Relaxed structures from a DFT study of these cases:
- HfI4 adsorbed on a full inhibitor layer of acetylacetone (enol) (bound by Hacac + NH2* → C5H7O2* + NH3; 3.4 per nm²) on amorphous Si3N4 with 4.3 NH2 and 4.3 NH per nm²
- the reaction [C5H7O2]* + HfI4 → I* + [C5H7O2]HfI3 at a full inhibitor layer of acetylacetone (enol) (bound by Hacac + NH2* → C5H7O2* + NH3; 3.4 per nm²) on amorphous Si3N4 with 4.3 NH2 and 4.3 NH per nm²
- the reaction N-H* + HfI4 → N-HfI3* + HI at a full inhibitor layer of acetylacetone (enol) (bound by Hacac + NH2* → C5H7O2* + NH3; 3.4 per nm²) on amorphous Si3N4 with 4.3 NH2 and 4.3 NH per nm²
- HfI4 adsorbed on a full inhibitor layer of acetylacetone (enol) (bound by Hacac + NH2* → C5H7O2* + NH3; 3.4 per nm²), less one molecule per cell, on amorphous Si3N4 with 4.3 NH2 and 4.3 NH per nm²
- the reaction [C5H7O2]* + HfI4 → I* + [C5H7O2]HfI3 at a full inhibitor layer of acetylacetone (enol) (bound by Hacac + NH2* → C5H7O2* + NH3; 3.4 per nm²), less one molecule per cell, on amorphous Si3N4 with 4.3 NH2 and 4.3 NH per nm²
- the reaction N-H* + HfI4 → N-HfI3* + HI at a full inhibitor layer of acetylacetone (enol) (bound by Hacac + NH2* → C5H7O2* + NH3; 3.4 per nm²), less one molecule per cell, on amorphous Si3N4 with 4.3 NH2 and 4.3 NH per nm²

They can include metastable forms and reference structures, such as a clean host or a free molecule. Learned potentials proposed many of the starting structures, and made any amorphous part.

A slab (C10H36IN43O4Si31), relaxed in r2SCAN+rVV10 with the first 39 atoms held:
125
Lattice="10.7284 0 0 0.5929 10.8538 0 0 0 30" pbc="T T F"
H 2.188 4.547 6
H 5.754 2.33 6.18
H 10.494 4.261 6.169
H 3.997 7.335 6.398
H 6.981 8.052 6.417
H 3.483 2.948 6.589
H 6.258 10.457 6.727
H 5.228 4.859 6.786
Si 1.007 4.577 6.898
H 1.956 8.568 7.009
H 10.335 1.802 7.178
N 3.734 6.919 7.282
Si 5.192 1.868 7.478
N 3.711 2.662 7.536
N 8.811 6.255 7.483
H 2.967 10.382 7.474
N 5.474 0.144 7.553
H 8.732 0.884 7.606
H 11.187 8.916 7.608
N 0.959 6.191 7.706
Si 7.428 7.49 7.714
N 8.138 0.096 7.828
Si 4.791 5.75 7.882
Si 2.231 7.385 7.867
N 10.335 8.554 8.019
N 1.193 3.546 8.275
Si 10.277 6.88 8.401
N 3.258 10.443 8.433
Si 10.619 2.415 8.501
N 6.178 6.616 8.522
Si 6.697 0.455 8.707
N 6.376 2.136 8.839
Si 2.889 3.427 8.774
Si 9.291 9.658 8.783
Si 8.696 4.95 8.914
N 7.897 8.588 8.904
N 9.094 3.269 8.985
N 3.942 4.813 9.137
N 2.371 7.853 9.543
Si 2.266 0.796 9.615
N 0.548 1.148 9.565
Si 3.491 9.259 9.629
Si 7.498 3.024 9.844
N 9.782 5.977 9.791
N 7.275 4.739 9.894
N 3.073 2.268 10.005
N 4.984 8.619 9.998
Si 6.641 8.922 10.037
Si 6.425 6.195 10.217
N 7.108 10.533 10.335
N 9.655 10.549 10.302
Si 3.936 5.086 10.828
N 3.436 10.56 10.801
Si 10.536 0.274 10.897
Si 1.971 7.073 11.105
N 7.033 7.589 11.102
N 2.314 5.342 11.309
N 5.016 6.281 11.252
Si 10.017 5.766 11.449
N 7.793 2.451 11.458
Si 8.438 10.359 11.498
Si 3.671 2.445 11.622
N 4.648 3.787 11.605
Si 4.721 7.944 11.622
N 0.981 9.688 11.595
N 0.386 7.056 11.742
N 10.498 4.119 11.793
N 3.048 7.992 12.14
N 4.745 1.261 12.226
N 10.503 1.364 12.284
Si 9.423 2.773 12.301
Si 1.415 4.234 12.32
N 8.984 8.873 12.306
Si 4.389 10.704 12.25
Si 10.653 8.582 12.408
H 5.118 3.978 12.489
N 8.701 6.03 12.533
Si 7.956 7.54 12.512
Si 6.464 1.751 12.552
N 2.219 2.718 12.59
N 5.266 9.278 12.583
Si 2.148 9.36 12.835
N 7.397 0.372 12.895
Si 1.296 1.382 13.223
N 2.947 10.829 13.3
H 8.913 5.638 13.448
H 5.84 9.297 13.418
H 7.8 10.652 13.711
N 6.192 2.852 13.836
O 1.172 4.922 13.838
H 3.74 5.781 13.802
N 9.036 3.145 13.932
N 0.872 8.793 13.858
O 7.178 7.835 13.956
H 6.299 5.33 14.127
H 7.052 3.244 14.211
H 9.632 3.831 14.385
H 8.945 2.343 14.542
H 1 8.061 14.544
H 5.593 2.482 14.564
H 3.637 4.206 14.593
C 3.382 5.264 14.698
C 1.911 5.415 14.811
C 6.528 7.267 14.966
C 6.616 5.794 15.063
O 6.316 10.231 15.118
H 7.659 5.512 15.23
O 9.771 5.755 15.324
H 3.882 5.681 15.566
I 0.904 1.76 15.66
H 6.012 5.406 15.879
C 1.327 6.053 15.867
C 5.837 8.027 15.864
C 5.723 9.472 15.892
C 10.637 6.261 16.043
H 3.826 10.257 16.391
H 1.991 6.466 16.616
H 5.327 7.482 16.648
C 4.774 10.06 16.904
H 10.682 8.165 17.034
H 4.562 0.167 17.249
C 10.232 7.178 17.172
H 9.149 7.275 17.2
H 4.579 9.402 17.75
H 10.594 6.791 18.128
